Relaxed surfaces of Zr2WSi2 (P4/mbm)

Miller indices refer to the conventional cell with roughly a = 6.7 Å, c = 3.8 Å. A slab's termination, or an adsorbate's site, needn't be the most stable one. Unless it was free, the lattice is the bulk crystal's, which may come from another functional.

A (001) slab (12 Si, 6 W and 12 Zr atoms), relaxed in RPBE with the first 14 atoms held:
30
Lattice="6.7487 0 0 0 6.7487 0 0 0 24.5544" pbc="T T F"
Zr 2.207 1.167 6.348
Zr 5.581 2.207 6.348
Zr 1.167 4.542 6.348
Zr 4.542 5.581 6.348
W 0 0 8.152
Si 4.234 0.86 8.162
Si 0.86 2.514 8.162
W 3.374 3.374 8.152
Si 5.889 4.234 8.162
Si 2.514 5.889 8.162
Zr 2.197 1.178 10.072
Zr 5.571 2.197 10.072
Zr 1.178 4.552 10.072
Zr 4.552 5.571 10.072
W 0 0 11.998
Si 4.237 0.862 11.982
Si 0.862 2.512 11.982
W 3.374 3.374 11.998
Si 5.886 4.237 11.982
Si 2.512 5.886 11.982
Zr 2.195 1.179 13.904
Zr 5.57 2.195 13.904
Zr 1.179 4.553 13.904
Zr 4.553 5.57 13.904
W 0 0 15.488
W 3.374 3.374 15.488
Si 4.261 0.887 15.887
Si 0.887 2.488 15.887
Si 5.862 4.261 15.887
Si 2.488 5.862 15.887

A (001) slab with H added as an adsorbate (1 H, 12 Si, 6 W and 12 Zr atoms), relaxed in RPBE with the first 16 atoms held:
31
Lattice="6.7487 0 0 0 6.7487 0 0 0 24.5544" pbc="T T F"
Si 4.261 0.887 6.171
Si 0.887 2.488 6.171
Si 5.862 4.261 6.171
Si 2.488 5.862 6.171
W 0 0 6.567
W 3.374 3.374 6.567
Zr 2.197 1.178 8.153
Zr 5.571 2.197 8.153
Zr 1.178 4.552 8.153
Zr 4.552 5.571 8.153
W 0 0 10.072
Si 4.241 0.866 10.072
Si 0.866 2.508 10.072
W 3.374 3.374 10.072
Si 5.883 4.241 10.072
Si 2.508 5.883 10.072
Zr 2.204 1.18 11.985
Zr 5.575 2.2 11.989
Zr 1.169 4.543 11.978
Zr 4.554 5.579 11.985
W 0.001 0.009 13.925
Si 4.233 0.858 13.914
Si 0.871 2.522 13.901
W 3.383 3.375 13.925
Si 5.896 4.245 13.901
Si 2.511 5.886 13.853
Zr 2.17 1.114 15.722
Zr 5.594 2.221 15.707
Zr 1.194 4.57 15.718
Zr 4.488 5.545 15.722
H 2.639 6.014 16.792

A (001) slab with H added as an adsorbate (1 H, 12 Si, 6 W and 12 Zr atoms), relaxed in RPBE with the first 16 atoms held:
31
Lattice="6.7487 0 0 0 6.7487 0 0 0 24.5544" pbc="T T F"
Si 4.261 0.887 6.171
Si 0.887 2.488 6.171
Si 5.862 4.261 6.171
Si 2.488 5.862 6.171
W 0 0 6.567
W 3.374 3.374 6.567
Zr 2.197 1.178 8.153
Zr 5.571 2.197 8.153
Zr 1.178 4.552 8.153
Zr 4.552 5.571 8.153
W 0 0 10.072
Si 4.241 0.866 10.072
Si 0.866 2.508 10.072
W 3.374 3.374 10.072
Si 5.883 4.241 10.072
Si 2.508 5.883 10.072
Zr 2.2 1.174 11.983
Zr 5.578 2.204 11.984
Zr 1.171 4.545 11.984
Zr 4.548 5.575 11.983
W 0 0 13.926
Si 4.24 0.865 13.88
Si 0.864 2.51 13.905
W 3.374 3.374 13.926
Si 5.884 4.239 13.905
Si 2.509 5.883 13.88
Zr 2.235 1.139 15.704
Zr 5.585 2.21 15.728
Zr 1.164 4.539 15.728
Zr 4.513 5.61 15.704
H 0 3.374 16.988

A (001) slab with H added as an adsorbate (1 H, 12 Si, 6 W and 12 Zr atoms), relaxed in RPBE with the first 16 atoms held:
31
Lattice="6.7487 0 0 0 6.7487 0 0 0 24.5544" pbc="T T F"
Si 4.261 0.887 6.171
Si 0.887 2.488 6.171
Si 5.862 4.261 6.171
Si 2.488 5.862 6.171
W 0 0 6.567
W 3.374 3.374 6.567
Zr 2.197 1.178 8.153
Zr 5.571 2.197 8.153
Zr 1.178 4.552 8.153
Zr 4.552 5.571 8.153
W 0 0 10.072
Si 4.241 0.866 10.072
Si 0.866 2.508 10.072
W 3.374 3.374 10.072
Si 5.883 4.241 10.072
Si 2.508 5.883 10.072
Zr 2.203 1.172 11.984
Zr 5.576 2.203 11.984
Zr 1.172 4.545 11.984
Zr 4.545 5.576 11.984
W 0 0 13.946
Si 4.235 0.859 13.893
Si 0.859 2.514 13.893
W 3.374 3.374 13.934
Si 5.89 4.235 13.893
Si 2.514 5.89 13.893
Zr 2.23 1.189 15.707
Zr 5.56 2.23 15.707
Zr 1.189 4.518 15.707
Zr 4.518 5.56 15.707
H 0 0 15.825
